Relaxed structures: Hf2Fe7

One point defect at a time was put into Hf2Fe7: Hf vacancy; O interstitial. The perfect cell has 36 atoms. Its lattice was held, and the atoms relaxed.

A neutral Hf vacancy in Hf2Fe7 (C2/m), 36-atom cell, spin-polarized, relaxed in r2SCAN:
35
Lattice="0 8.4033 0 -4.0563 4.2017 6.1171 5.5715 4.2017 6.082" pbc="T T T"
Fe -0.001 8.403 0.003
Hf 0.022 4.202 1.59
Fe 0.018 7.029 2.127
Fe 0.018 9.778 2.127
Fe 0.779 5.65 4.005
Fe -1.632 7.046 4.004
Fe 3.09 7.049 4.008
Fe -1.632 9.76 4.004
Fe 3.09 9.758 4.008
Fe 0.779 11.157 4.005
Hf -1.64 4.202 4.531
Hf 3.15 4.202 4.51
Fe 0.753 4.202 6.09
Fe -2.855 6.302 6.112
Fe -0.45 6.304 6.089
Fe 1.958 6.307 6.107
Fe 4.368 6.302 6.087
Fe -1.649 8.403 6.112
Fe 3.182 8.403 6.106
Fe -2.855 10.505 6.112
Fe -0.45 10.502 6.089
Fe 1.958 10.5 6.107
Fe 4.368 10.505 6.087
Hf 0.773 8.403 7.533
Hf -1.647 12.605 7.674
Hf 3.162 12.605 7.665
Fe -1.628 7.001 8.224
Fe 3.185 7.011 8.218
Fe -1.628 9.805 8.224
Fe 3.185 9.796 8.218
Fe 0.747 11.22 8.226
Fe 0.747 13.99 8.226
Fe 1.491 7.036 10.064
Fe 1.491 9.771 10.064
Hf 1.505 12.605 10.634

A neutral Hf vacancy in Hf2Fe7 (C2/m), 36-atom cell, spin-polarized, relaxed in PBEsol:
35
Lattice="0 8.1952 0 -3.954 4.0976 5.943 5.5164 4.0976 5.9655" pbc="T T T"
Hf 0.029 4.098 1.595
Fe 0.003 6.832 2.057
Fe 0.003 9.558 2.057
Fe 0.786 5.547 3.919
Fe -1.531 6.876 3.913
Fe 3.079 6.864 3.932
Fe -1.531 9.515 3.913
Fe 3.079 9.527 3.932
Fe 0.786 10.843 3.919
Hf -1.574 4.098 4.394
Hf 3.128 4.098 4.363
Fe -2.772 6.144 5.946
Fe -0.402 6.146 5.945
Fe -1.582 8.195 5.945
Fe -2.772 10.246 5.946
Fe -0.402 10.245 5.945
Fe 1.96 6.148 5.959
Fe 4.332 6.143 5.955
Fe 3.164 8.195 5.962
Fe 1.96 10.243 5.959
Fe 4.332 10.247 5.955
Fe 0.769 12.293 5.962
Hf 0.796 8.195 7.392
Hf 3.14 12.293 7.516
Hf -1.62 12.293 7.558
Fe -1.566 6.82 8.001
Fe 3.17 6.823 8.02
Fe -1.566 9.57 8.001
Fe 3.17 9.567 8.02
Fe 0.765 10.923 8.018
Fe 0.765 13.662 8.018
Fe 1.556 6.838 9.83
Fe 1.556 9.553 9.83
Hf 1.561 12.293 10.344
Fe 1.558 8.195 11.897

A neutral O interstitial in Hf2Fe7 (C2/m), 36-atom cell, spin-polarized, relaxed in r2SCAN:
37
Lattice="0 8.4033 0 -4.0563 4.2017 6.1171 5.5715 4.2017 6.082" pbc="T T T"
Hf -0.019 4.203 1.537
Fe -0.102 1.428 2.026
Fe -0.036 6.945 2.069
O 1.572 9.583 3.027
Fe 0.716 2.863 3.988
Fe 0.744 5.585 3.966
Fe 3.183 6.945 3.987
Fe -1.66 7.015 3.969
Fe -1.702 9.777 3.989
Fe 3.247 9.83 4.03
Hf -1.667 4.196 4.505
Hf 3.166 4.204 4.518
Hf 0.74 8.368 4.528
Fe 0.75 4.192 6.085
Fe -2.869 6.306 6.06
Fe -0.458 6.285 6.096
Fe 1.951 6.294 6.078
Fe 4.352 6.293 6.058
Fe -1.659 8.392 6.091
Fe 3.153 8.394 6.077
Fe -2.86 10.495 6.096
Fe -0.451 10.486 6.078
Fe 1.96 10.508 6.113
Fe 4.366 10.495 6.08
Hf -1.65 12.571 7.647
Hf 0.758 8.397 7.671
Hf 3.151 12.591 7.656
Fe 3.163 7.006 8.185
Fe -1.626 7.065 8.184
Fe -1.653 9.786 8.208
Fe 3.154 9.78 8.196
Fe 0.753 11.215 8.204
Fe 0.792 13.978 8.185
Fe 1.5 7.006 10.071
Fe 1.509 9.779 10.06
Hf 1.511 12.591 10.6
Fe 1.509 8.394 12.178

A neutral O interstitial in Hf2Fe7 (C2/m), 36-atom cell, spin-polarized, relaxed in PBEsol:
37
Lattice="0 8.1952 0 -3.954 4.0976 5.943 5.5164 4.0976 5.9655" pbc="T T T"
Hf -0.011 4.097 1.531
Fe -0.083 1.398 1.958
Fe -0.011 6.771 2.015
O 1.566 9.446 2.964
Fe 0.758 2.79 3.946
Fe 0.762 5.449 3.892
Fe -1.601 6.822 3.874
Fe 3.142 6.771 3.911
Fe -1.613 9.546 3.888
Fe 3.214 9.594 3.969
Hf -1.605 4.08 4.349
Hf 3.143 4.097 4.395
Hf 0.762 8.145 4.413
Fe -2.791 6.147 5.868
Fe -0.418 6.124 5.934
Fe 1.953 6.131 5.95
Fe 4.313 6.136 5.94
Fe -1.592 8.188 5.915
Fe -2.776 10.229 5.92
Fe -0.405 10.221 5.934
Fe 3.138 8.18 5.957
Fe 1.968 10.245 6.002
Fe 4.335 10.233 5.953
Fe 0.77 12.285 5.954
Hf 0.782 8.178 7.521
Hf -1.585 12.243 7.457
Hf 3.147 12.282 7.519
Fe -1.58 6.888 7.923
Fe 3.145 6.819 7.993
Fe -1.585 9.546 7.978
Fe 3.153 9.549 8.005
Fe 0.777 10.921 7.995
Fe 0.791 13.644 7.981
Fe 1.549 6.819 9.842
Fe 1.541 9.55 9.829
Hf 1.547 12.282 10.316
Fe 1.555 8.18 11.878
